Relaxed structures from a DFT study of the step (O)2HfCl2* + H2O → (O)2HfCl(OH)* + HCl (earlier: HfCl4 binds at O-H and loses Cl as HCl, then the grafted group loses Cl as HCl to another O-H) on hydroxylated monoclinic HfO2(-111), with 2.3 terminal OH and 2.3 bridging OH per nm²

They can include metastable forms, forms that only their symmetry keeps from distorting, and reference structures, such as a clean host or a free molecule. Many lattices were held, and may come from another functional. Learned potentials proposed many of the starting structures, and made any amorphous part.

A slab (2 Cl, 10 H, 37 Hf and 78 O atoms), relaxed in r2SCAN+rVV10 with the first 45 atoms held:
127
Lattice="11.8704 0 0 -4.9449 11.0328 0 0 0 23" pbc="T T F"
H 5.751 0.775 4.754
H 0.148 4.439 4.75
H 6.411 8.122 4.751
O 6.536 0.742 5.306
O 0.933 4.409 5.303
O 7.196 8.091 5.304
H 7.313 2.317 5.539
H 1.708 5.995 5.537
H -3.897 9.674 5.537
O 7.827 3.063 5.944
O 2.221 6.74 5.943
O -3.384 10.418 5.944
O 10.59 0.437 6.467
O 4.985 4.115 6.467
O -0.62 7.793 6.467
O 4.18 0.523 6.641
O -1.425 4.201 6.641
O 4.84 7.878 6.641
Hf 9.5 2.307 7.013
Hf 3.895 5.984 7.013
Hf -1.71 9.662 7.013
O 1.743 1.992 7.059
O 8.008 5.67 7.058
O 2.403 9.348 7.057
Hf 6.26 0.164 7.235
Hf 3.756 2.563 7.218
Hf 0.655 3.841 7.234
Hf -1.849 6.241 7.217
Hf 6.92 7.519 7.234
Hf 4.416 9.918 7.217
O 8.253 0.694 7.278
O 2.648 4.372 7.278
O -2.957 8.05 7.277
Hf 0.508 0.409 7.537
Hf 6.774 4.087 7.537
Hf 1.168 7.764 7.537
O 5.817 2.116 7.938
O 0.213 5.793 7.937
O 6.478 9.47 7.937
O -0.556 2.245 8.128
O 5.71 5.923 8.128
O 0.104 9.6 8.128
O 8.502 3.201 8.478
O 2.897 6.879 8.478
O -2.708 10.556 8.478
O 3.707 2.778 9.185
O -1.906 6.452 9.185
O 4.356 10.118 9.186
O 6.615 0.155 9.536
O 1.013 3.837 9.539
O 7.269 7.507 9.532
O 0.208 0.297 9.693
O 6.472 3.975 9.684
O 0.856 7.648 9.681
Hf 5.494 1.975 10.045
Hf -0.116 5.663 10.047
Hf 6.141 9.345 10.059
O 4.217 0.413 10.342
Hf -0.261 2.282 10.291
O -1.382 4.094 10.347
Hf 6.004 5.953 10.279
Hf 0.382 9.64 10.272
O 9.633 1.685 10.434
O 4.027 5.361 10.433
O 4.891 7.758 10.38
O -1.595 9.035 10.426
Hf 8.515 3.496 10.497
Hf 2.914 7.168 10.492
Hf -2.702 10.843 10.511
Hf 8.376 0.118 10.748
Hf 2.76 3.793 10.738
Hf -2.862 7.473 10.74
O 1.789 1.793 11.093
O 8.025 5.481 11.09
O 2.404 9.143 11.069
O 7.243 1.953 11.259
O 1.647 5.644 11.26
O -3.989 9.297 11.272
O 4.556 3.002 11.596
O -1.085 6.674 11.596
O 5.194 10.336 11.614
O -0.229 2.59 12.298
O 5.985 6.166 12.34
O 0.354 9.915 12.307
O 8.794 3.562 12.649
O 3.233 7.258 12.709
O -2.397 10.883 12.683
O 2.439 3.657 12.834
O -3.23 7.321 12.849
O 3.07 11.002 12.827
Hf 1.482 1.686 13.246
Hf 2.046 9.025 13.185
Hf 7.763 5.337 13.252
O 5.592 1.377 13.491
Hf 7.59 1.933 13.545
O 0.002 5.072 13.472
O 0.231 0.098 13.647
Hf 4.497 3.184 13.564
Hf 1.982 5.602 13.556
Hf -1.129 6.885 13.562
O 6.127 8.748 13.603
Hf -3.633 9.283 13.567
Hf 5.155 10.622 13.627
O 0.884 7.424 13.701
Hf -1.246 3.482 13.765
O 6.512 3.756 13.777
Hf 5.027 7.056 13.78
Hf -0.594 10.803 13.826
O 9.695 1.61 13.972
O -1.559 8.891 14.078
O 4.056 5.224 14.168
O 3.268 1.654 14.33
O -2.332 5.329 14.321
O 3.628 9.178 14.543
O 0.412 2.7 14.827
O 1.081 9.997 14.826
O 6.715 6.355 14.865
H 0.92 3.434 15.26
H 7.239 7.06 15.298
O 7.497 1.266 15.449
O 1.683 5.034 15.476
O -3.822 8.944 15.517
H 7.282 9.267 16.006
Hf 2.69 10.481 15.961
H 2.444 4.998 16.062
Cl 5.219 10.695 16.358
Cl 1.969 9.991 18.138

A slab (2 Cl, 10 H, 37 Hf and 78 O atoms), relaxed in rev-vdW-DF2 with the first 45 atoms held:
127
Lattice="11.8704 0 0 -4.9449 11.0328 0 0 0 23" pbc="T T F"
H 5.751 0.775 4.754
H 0.148 4.439 4.75
H 6.411 8.122 4.751
O 6.536 0.742 5.306
O 0.933 4.409 5.303
O 7.196 8.091 5.304
H 7.313 2.317 5.539
H 1.708 5.995 5.537
H -3.897 9.674 5.537
O 7.827 3.063 5.944
O 2.221 6.74 5.943
O -3.384 10.418 5.944
O 10.59 0.437 6.467
O 4.985 4.115 6.467
O -0.62 7.793 6.467
O 4.18 0.523 6.641
O -1.425 4.201 6.641
O 4.84 7.878 6.641
Hf 9.5 2.307 7.013
Hf 3.895 5.984 7.013
Hf -1.71 9.662 7.013
O 1.743 1.992 7.059
O 8.008 5.67 7.058
O 2.403 9.348 7.057
Hf 6.26 0.164 7.235
Hf 3.756 2.563 7.218
Hf 0.655 3.841 7.234
Hf -1.849 6.241 7.217
Hf 6.92 7.519 7.234
Hf 4.416 9.918 7.217
O 8.253 0.694 7.278
O 2.648 4.372 7.278
O -2.957 8.05 7.277
Hf 0.508 0.409 7.537
Hf 6.774 4.087 7.537
Hf 1.168 7.764 7.537
O 5.817 2.116 7.938
O 0.213 5.793 7.937
O 6.478 9.47 7.937
O -0.556 2.245 8.128
O 5.71 5.923 8.128
O 0.104 9.6 8.128
O 8.502 3.201 8.478
O 2.897 6.879 8.478
O -2.708 10.556 8.478
O 3.703 2.777 9.199
O -1.911 6.451 9.198
O 4.351 10.118 9.2
O 6.619 0.156 9.549
O 7.272 7.508 9.546
O 1.016 3.838 9.552
O 0.208 0.293 9.709
O 6.471 3.97 9.7
O 0.857 7.644 9.697
Hf 5.495 1.974 10.059
Hf -0.117 5.661 10.061
Hf 6.14 9.343 10.074
Hf -0.259 2.282 10.315
Hf 6.005 5.953 10.304
Hf 0.385 9.64 10.295
O 4.214 0.412 10.363
O 9.632 1.68 10.449
O -1.387 4.092 10.368
O 4.025 5.355 10.446
O 4.886 7.757 10.4
O -1.595 9.029 10.44
Hf 8.508 3.489 10.517
Hf 2.906 7.161 10.509
Hf -2.709 10.836 10.53
Hf 8.374 0.111 10.781
Hf 2.758 3.786 10.77
Hf -2.864 7.468 10.772
O 1.786 1.791 11.124
O 8.021 5.478 11.122
O 2.403 9.141 11.099
O 7.238 1.944 11.297
O 1.641 5.635 11.296
O -3.993 9.29 11.308
O 4.56 2.996 11.632
O -1.081 6.669 11.631
O 5.198 10.332 11.648
O -0.239 2.581 12.336
O 0.347 9.905 12.343
O 5.972 6.159 12.38
O 8.795 3.555 12.685
O 3.232 7.248 12.74
O -2.396 10.877 12.718
O 2.439 3.648 12.88
O -3.23 7.313 12.894
O 3.069 10.989 12.877
Hf 2.048 9.015 13.228
Hf 1.48 1.678 13.292
Hf 7.759 5.33 13.299
O 5.593 1.365 13.538
O 0.002 5.062 13.515
Hf 7.592 1.926 13.604
Hf 4.495 3.173 13.612
Hf 1.982 5.595 13.613
Hf -1.132 6.872 13.609
O 6.133 8.738 13.643
Hf -3.634 9.276 13.624
O 0.23 0.091 13.71
Hf 5.148 10.605 13.675
Hf -1.248 3.47 13.825
O 6.51 3.75 13.841
Hf 5.021 7.049 13.841
O 0.883 7.416 13.764
Hf -0.598 10.79 13.883
O 9.692 1.598 14.038
O -1.561 8.883 14.145
O 4.051 5.215 14.239
O 3.265 1.642 14.396
O -2.335 5.317 14.388
O 3.637 9.149 14.599
O 0.414 2.692 14.889
O 6.717 6.353 14.926
O 1.084 9.984 14.882
H 0.927 3.442 15.324
H 7.247 7.073 15.357
O 7.491 1.258 15.52
O 1.669 5.012 15.541
O -3.832 8.913 15.583
Hf 2.692 10.465 16.033
H 2.434 4.978 16.139
H 7.277 9.258 16.085
Cl 5.222 10.682 16.423
Cl 1.954 9.989 18.215

A slab (2 Cl, 10 H, 37 Hf and 78 O atoms), relaxed in PBEsol with the first 45 atoms held:
127
Lattice="11.8704 0 0 -4.9449 11.0328 0 0 0 23" pbc="T T F"
H 5.751 0.775 4.754
H 0.148 4.439 4.75
H 6.411 8.122 4.751
O 6.536 0.742 5.306
O 0.933 4.409 5.303
O 7.196 8.091 5.304
H 7.313 2.317 5.539
H 1.708 5.995 5.537
H -3.897 9.674 5.537
O 7.827 3.063 5.944
O 2.221 6.74 5.943
O -3.384 10.418 5.944
O 10.59 0.437 6.467
O 4.985 4.115 6.467
O -0.62 7.793 6.467
O 4.18 0.523 6.641
O -1.425 4.201 6.641
O 4.84 7.878 6.641
Hf 9.5 2.307 7.013
Hf 3.895 5.984 7.013
Hf -1.71 9.662 7.013
O 1.743 1.992 7.059
O 8.008 5.67 7.058
O 2.403 9.348 7.057
Hf 6.26 0.164 7.235
Hf 3.756 2.563 7.218
Hf 0.655 3.841 7.234
Hf -1.849 6.241 7.217
Hf 6.92 7.519 7.234
Hf 4.416 9.918 7.217
O 8.253 0.694 7.278
O 2.648 4.372 7.278
O -2.957 8.05 7.277
Hf 0.508 0.409 7.537
Hf 6.774 4.087 7.537
Hf 1.168 7.764 7.537
O 5.817 2.116 7.938
O 0.213 5.793 7.937
O 6.478 9.47 7.937
O -0.556 2.245 8.128
O 5.71 5.923 8.128
O 0.104 9.6 8.128
O 8.502 3.201 8.478
O 2.897 6.879 8.478
O -2.708 10.556 8.478
O 3.708 2.778 9.185
O -1.904 6.454 9.185
O 4.355 10.121 9.187
O 6.615 0.157 9.536
O 1.013 3.841 9.539
O 7.269 7.511 9.534
O 0.211 0.297 9.691
O 6.474 3.975 9.683
O 0.86 7.648 9.68
Hf 5.495 1.97 10.039
Hf -0.117 5.659 10.042
Hf 6.137 9.343 10.056
O 4.215 0.412 10.338
Hf -0.257 2.286 10.29
O -1.385 4.094 10.343
Hf 6.007 5.956 10.277
Hf 0.386 9.643 10.273
O 9.635 1.69 10.437
O 4.027 5.363 10.438
O 4.887 7.758 10.376
O -1.593 9.038 10.432
Hf 8.51 3.495 10.501
Hf 2.909 7.168 10.495
Hf -2.707 10.843 10.513
Hf 2.762 3.794 10.741
Hf -2.86 7.477 10.743
Hf 8.378 0.125 10.755
O 1.783 1.794 11.096
O 8.022 5.482 11.093
O 2.398 9.145 11.076
O 7.242 1.951 11.261
O 1.646 5.641 11.266
O -3.99 9.296 11.277
O 4.557 2.995 11.593
O -1.082 6.674 11.593
O 5.196 10.343 11.611
O -0.231 2.596 12.298
O 5.981 6.162 12.337
O 0.352 9.923 12.311
O 8.791 3.56 12.656
O 3.227 7.259 12.712
O -2.403 10.884 12.686
O 2.444 3.657 12.83
O -3.225 7.323 12.845
O 3.072 11.007 12.831
Hf 2.044 9.025 13.191
Hf 1.475 1.689 13.253
Hf 7.761 5.339 13.257
O 5.597 1.382 13.511
O 0.004 5.082 13.477
Hf 1.986 5.605 13.546
Hf 7.597 1.94 13.554
Hf 4.497 3.181 13.56
Hf -1.132 6.884 13.559
O 6.116 8.751 13.585
Hf -3.635 9.281 13.562
Hf 5.146 10.618 13.631
O 0.235 0.092 13.678
O 0.883 7.424 13.721
Hf -1.238 3.483 13.773
O 6.509 3.761 13.785
Hf 5.035 7.049 13.782
Hf -0.597 10.807 13.83
O 9.702 1.611 13.982
O -1.572 8.899 14.093
O 4.049 5.225 14.179
O 3.269 1.655 14.325
O -2.327 5.332 14.316
O 3.626 9.184 14.542
O 0.425 2.724 14.819
O 1.079 10.002 14.832
O 6.731 6.386 14.851
H 0.95 3.511 15.218
H 7.256 7.159 15.233
O 1.678 4.939 15.449
O 7.507 1.272 15.457
O -3.883 8.807 15.495
H 2.464 4.876 16.018
H 7.222 9.18 15.976
Hf 2.694 10.486 15.961
Cl 5.219 10.672 16.351
Cl 1.989 10.03 18.146

A slab (1 Cl, 11 H, 37 Hf and 79 O atoms), relaxed in r2SCAN+rVV10 with the first 45 atoms held:
128
Lattice="11.8704 0 0 -4.9449 11.0328 0 0 0 24" pbc="T T F"
H 5.751 0.775 4.754
H 0.148 4.439 4.75
H 6.411 8.122 4.751
O 6.536 0.742 5.306
O 0.933 4.409 5.303
O 7.196 8.091 5.304
H 7.313 2.317 5.539
H 1.708 5.995 5.537
H -3.897 9.674 5.537
O 7.827 3.063 5.944
O 2.221 6.74 5.943
O -3.384 10.418 5.944
O 10.59 0.437 6.467
O 4.985 4.115 6.467
O -0.62 7.793 6.467
O 4.18 0.523 6.641
O -1.425 4.201 6.641
O 4.84 7.878 6.641
Hf 9.5 2.307 7.013
Hf 3.895 5.984 7.013
Hf -1.71 9.662 7.013
O 1.743 1.992 7.059
O 8.008 5.67 7.058
O 2.403 9.348 7.057
Hf 6.26 0.164 7.235
Hf 3.756 2.563 7.218
Hf 0.655 3.841 7.234
Hf -1.849 6.241 7.217
Hf 6.92 7.519 7.234
Hf 4.416 9.918 7.217
O 8.253 0.694 7.278
O 2.648 4.372 7.278
O -2.957 8.05 7.277
Hf 0.508 0.409 7.537
Hf 6.774 4.087 7.537
Hf 1.168 7.764 7.537
O 5.817 2.116 7.938
O 0.213 5.793 7.937
O 6.478 9.47 7.937
O -0.556 2.245 8.128
O 5.71 5.923 8.128
O 0.104 9.6 8.128
O 8.502 3.201 8.478
O 2.897 6.879 8.478
O -2.708 10.556 8.478
O 3.698 2.755 9.183
O -1.907 6.448 9.183
O 4.362 10.126 9.185
O 6.611 0.153 9.539
O 1.002 3.824 9.529
O 7.274 7.508 9.535
O 0.204 0.297 9.685
O 6.473 3.973 9.688
O 0.864 7.658 9.688
Hf 5.494 1.975 10.042
Hf -0.117 5.657 10.04
Hf 6.151 9.337 10.043
Hf -0.274 2.278 10.289
Hf 5.999 5.957 10.291
Hf 0.39 9.638 10.319
O 4.226 0.411 10.371
O 9.618 1.684 10.425
O -1.386 4.09 10.361
O 4.022 5.357 10.417
O 4.888 7.767 10.363
O -1.584 9.04 10.438
Hf 8.507 3.493 10.504
Hf 2.908 7.17 10.491
Hf -2.694 10.85 10.502
Hf 8.357 0.12 10.741
Hf 2.752 3.797 10.719
Hf -2.851 7.473 10.734
O 1.762 1.79 11.099
O 8.035 5.474 11.099
O 2.437 9.153 11.083
O 1.631 5.631 11.236
O 7.229 1.948 11.274
O -3.967 9.315 11.255
O 4.548 2.998 11.584
O -1.061 6.682 11.585
O 5.205 10.364 11.589
O -0.286 2.544 12.317
O 5.986 6.204 12.321
O 0.393 9.891 12.359
O 8.788 3.528 12.673
O 3.207 7.193 12.653
O -2.388 10.894 12.703
O 2.417 3.673 12.797
O -3.182 7.33 12.828
O 3.081 11.011 12.843
Hf 1.447 1.697 13.245
Hf 2.145 9.013 13.218
Hf 7.732 5.362 13.253
Hf 4.485 3.23 13.537
O -0.017 5.059 13.471
Hf 1.979 5.6 13.533
Hf -1.111 6.877 13.549
O 6.262 8.741 13.466
Hf -3.622 9.28 13.547
O 5.578 1.375 13.567
Hf 7.595 1.935 13.569
Hf 5.155 10.564 13.553
O 0.242 0.092 13.738
O 6.5 3.769 13.736
O 0.903 7.424 13.715
Hf -1.271 3.468 13.787
Hf 5.01 7.148 13.782
Hf -0.639 10.804 13.865
O 9.662 1.557 14.105
O 4.053 5.244 14.144
O -1.547 8.898 14.152
O 3.211 1.751 14.314
O -2.343 5.335 14.316
O 3.941 9.002 14.312
O 0.404 2.717 14.839
O 6.682 6.39 14.841
O 1.217 9.942 14.829
H 0.923 3.47 15.236
H 7.197 7.139 15.247
O 1.69 5.004 15.46
O 7.956 8.699 15.472
O 7.37 1.564 15.577
H 2.473 4.989 16.016
H -3.136 8.682 16.035
O 4.381 0.329 16.102
H 3.801 1.105 16.053
Hf 6.383 0.13 16.292
Cl 2.31 10.247 18.283

A slab (1 Cl, 11 H, 37 Hf and 79 O atoms), relaxed in rev-vdW-DF2 with the first 45 atoms held:
128
Lattice="11.8704 0 0 -4.9449 11.0328 0 0 0 24" pbc="T T F"
H 5.751 0.775 4.754
H 0.148 4.439 4.75
H 6.411 8.122 4.751
O 6.536 0.742 5.306
O 0.933 4.409 5.303
O 7.196 8.091 5.304
H 7.313 2.317 5.539
H 1.708 5.995 5.537
H -3.897 9.674 5.537
O 7.827 3.063 5.944
O 2.221 6.74 5.943
O -3.384 10.418 5.944
O 10.59 0.437 6.467
O 4.985 4.115 6.467
O -0.62 7.793 6.467
O 4.18 0.523 6.641
O -1.425 4.201 6.641
O 4.84 7.878 6.641
Hf 9.5 2.307 7.013
Hf 3.895 5.984 7.013
Hf -1.71 9.662 7.013
O 1.743 1.992 7.059
O 8.008 5.67 7.058
O 2.403 9.348 7.057
Hf 6.26 0.164 7.235
Hf 3.756 2.563 7.218
Hf 0.655 3.841 7.234
Hf -1.849 6.241 7.217
Hf 6.92 7.519 7.234
Hf 4.416 9.918 7.217
O 8.253 0.694 7.278
O 2.648 4.372 7.278
O -2.957 8.05 7.277
Hf 0.508 0.409 7.537
Hf 6.774 4.087 7.537
Hf 1.168 7.764 7.537
O 5.817 2.116 7.938
O 0.213 5.793 7.937
O 6.478 9.47 7.937
O -0.556 2.245 8.128
O 5.71 5.923 8.128
O 0.104 9.6 8.128
O 8.502 3.201 8.478
O 2.897 6.879 8.478
O -2.708 10.556 8.478
O 3.693 2.754 9.196
O -1.911 6.448 9.196
O 4.358 10.126 9.199
O 1.006 3.824 9.543
O 7.278 7.509 9.549
O 6.615 0.153 9.553
O 0.205 0.294 9.7
O 6.472 3.969 9.704
O 0.864 7.654 9.704
Hf 5.495 1.974 10.056
Hf -0.116 5.656 10.054
Hf 6.151 9.336 10.057
Hf -0.271 2.278 10.313
Hf 6.002 5.956 10.315
Hf 0.393 9.637 10.345
O 4.223 0.409 10.394
O 9.619 1.679 10.441
O -1.389 4.089 10.381
O 4.022 5.351 10.432
O 4.885 7.765 10.382
Hf 8.502 3.486 10.522
Hf 2.902 7.163 10.509
O -1.584 9.034 10.453
Hf -2.7 10.843 10.519
Hf 8.355 0.115 10.773
Hf 2.75 3.791 10.751
Hf -2.852 7.468 10.766
O 1.76 1.787 11.131
O 8.034 5.471 11.131
O 2.437 9.149 11.114
O 7.225 1.941 11.308
O 1.627 5.624 11.272
O -3.971 9.308 11.292
O 4.553 2.994 11.618
O -1.056 6.676 11.621
O 5.21 10.357 11.625
O -0.295 2.536 12.355
O 5.978 6.197 12.359
O 0.384 9.879 12.398
O 8.79 3.521 12.709
O 3.209 7.186 12.688
O -2.385 10.889 12.741
O 2.417 3.664 12.843
O -3.182 7.323 12.874
O 3.079 11.003 12.888
Hf 1.446 1.688 13.292
Hf 7.732 5.353 13.3
Hf 2.145 9.004 13.263
O -0.016 5.047 13.517
O 6.264 8.729 13.512
O 5.576 1.364 13.605
Hf 7.594 1.928 13.627
Hf 4.483 3.219 13.583
Hf 1.981 5.593 13.591
Hf -1.113 6.865 13.598
Hf -3.62 9.273 13.606
Hf 5.153 10.551 13.601
O 0.241 0.085 13.799
Hf -1.273 3.455 13.848
O 6.497 3.763 13.792
Hf 5.008 7.134 13.843
O 0.903 7.419 13.778
Hf -0.64 10.794 13.924
O 9.659 1.545 14.172
O 4.049 5.234 14.213
O -1.549 8.888 14.222
O 3.209 1.741 14.381
O -2.345 5.323 14.383
O 3.939 8.989 14.377
O 0.408 2.707 14.902
O 6.686 6.38 14.903
O 1.219 9.936 14.888
H 0.931 3.473 15.305
H 7.206 7.142 15.316
O 1.678 4.991 15.528
O 7.945 8.682 15.539
O 7.359 1.563 15.644
H 3.794 1.117 16.114
H 2.465 4.97 16.098
H -3.143 8.658 16.115
O 4.374 0.328 16.183
Hf 6.38 0.116 16.372
Cl 2.329 10.216 18.356

A slab (1 Cl, 11 H, 37 Hf and 79 O atoms), relaxed in PBEsol with the first 45 atoms held:
128
Lattice="11.8704 0 0 -4.9449 11.0328 0 0 0 24" pbc="T T F"
H 5.751 0.775 4.754
H 0.148 4.439 4.75
H 6.411 8.122 4.751
O 6.536 0.742 5.306
O 0.933 4.409 5.303
O 7.196 8.091 5.304
H 7.313 2.317 5.539
H 1.708 5.995 5.537
H -3.897 9.674 5.537
O 7.827 3.063 5.944
O 2.221 6.74 5.943
O -3.384 10.418 5.944
O 10.59 0.437 6.467
O 4.985 4.115 6.467
O -0.62 7.793 6.467
O 4.18 0.523 6.641
O -1.425 4.201 6.641
O 4.84 7.878 6.641
Hf 9.5 2.307 7.013
Hf 3.895 5.984 7.013
Hf -1.71 9.662 7.013
O 1.743 1.992 7.059
O 8.008 5.67 7.058
O 2.403 9.348 7.057
Hf 6.26 0.164 7.235
Hf 3.756 2.563 7.218
Hf 0.655 3.841 7.234
Hf -1.849 6.241 7.217
Hf 6.92 7.519 7.234
Hf 4.416 9.918 7.217
O 8.253 0.694 7.278
O 2.648 4.372 7.278
O -2.957 8.05 7.277
Hf 0.508 0.409 7.537
Hf 6.774 4.087 7.537
Hf 1.168 7.764 7.537
O 5.817 2.116 7.938
O 0.213 5.793 7.937
O 6.478 9.47 7.937
O -0.556 2.245 8.128
O 5.71 5.923 8.128
O 0.104 9.6 8.128
O 8.502 3.201 8.478
O 2.897 6.879 8.478
O -2.708 10.556 8.478
O 3.698 2.756 9.183
O -1.905 6.452 9.183
O 4.363 10.133 9.186
O 6.612 0.154 9.54
O 1.003 3.828 9.53
O 7.275 7.514 9.537
O 0.208 0.298 9.683
O 6.475 3.973 9.687
O 0.868 7.658 9.687
Hf 5.495 1.971 10.037
Hf -0.117 5.653 10.035
Hf 6.149 9.335 10.038
Hf -0.27 2.281 10.29
Hf 6.003 5.96 10.291
Hf 0.395 9.64 10.32
O 4.225 0.409 10.368
O 9.621 1.687 10.435
O -1.389 4.09 10.354
O 4.024 5.359 10.426
O 4.885 7.767 10.351
O -1.582 9.044 10.447
Hf 8.502 3.492 10.508
Hf 2.904 7.17 10.494
Hf -2.698 10.853 10.504
Hf 8.357 0.126 10.749
Hf 2.754 3.8 10.722
Hf -2.849 7.478 10.737
O 1.755 1.792 11.104
O 8.03 5.476 11.101
O 2.436 9.155 11.088
O 1.63 5.63 11.241
O 7.228 1.946 11.273
O -3.967 9.317 11.263
O 4.548 2.992 11.581
O -1.059 6.678 11.581
O 5.204 10.36 11.589
O -0.286 2.558 12.318
O 5.985 6.222 12.319
O 0.396 9.89 12.363
O 8.783 3.53 12.68
O 3.206 7.195 12.657
O -2.388 10.907 12.712
O 2.423 3.674 12.794
O -3.176 7.335 12.824
O 3.081 11.015 12.848
Hf 2.149 9.011 13.227
Hf 1.437 1.706 13.257
Hf 7.729 5.368 13.258
Hf 4.485 3.234 13.533
O -0.015 5.067 13.479
Hf 1.983 5.604 13.527
Hf -1.113 6.873 13.545
O 6.266 8.75 13.478
Hf -3.62 9.285 13.542
O 5.572 1.38 13.579
Hf 7.597 1.941 13.58
Hf 5.151 10.564 13.552
O 6.493 3.776 13.731
O 0.904 7.424 13.731
O 0.243 0.094 13.751
Hf -1.269 3.47 13.797
Hf 5.017 7.148 13.794
Hf -0.636 10.791 13.862
O 9.665 1.558 14.105
O 4.048 5.248 14.154
O -1.553 8.9 14.161
O 3.203 1.774 14.341
O -2.34 5.34 14.313
O 3.946 9.002 14.31
O 0.409 2.738 14.835
O 6.693 6.408 14.833
O 1.217 9.945 14.836
H 0.947 3.534 15.212
H 7.225 7.202 15.218
O 1.685 4.927 15.439
O 7.95 8.614 15.449
O 7.372 1.587 15.579
H 3.782 1.174 15.825
H 2.49 4.873 15.981
H -3.122 8.563 16.002
O 4.35 0.389 16.073
Hf 6.333 0.175 16.28
Cl 2.168 10.33 18.319
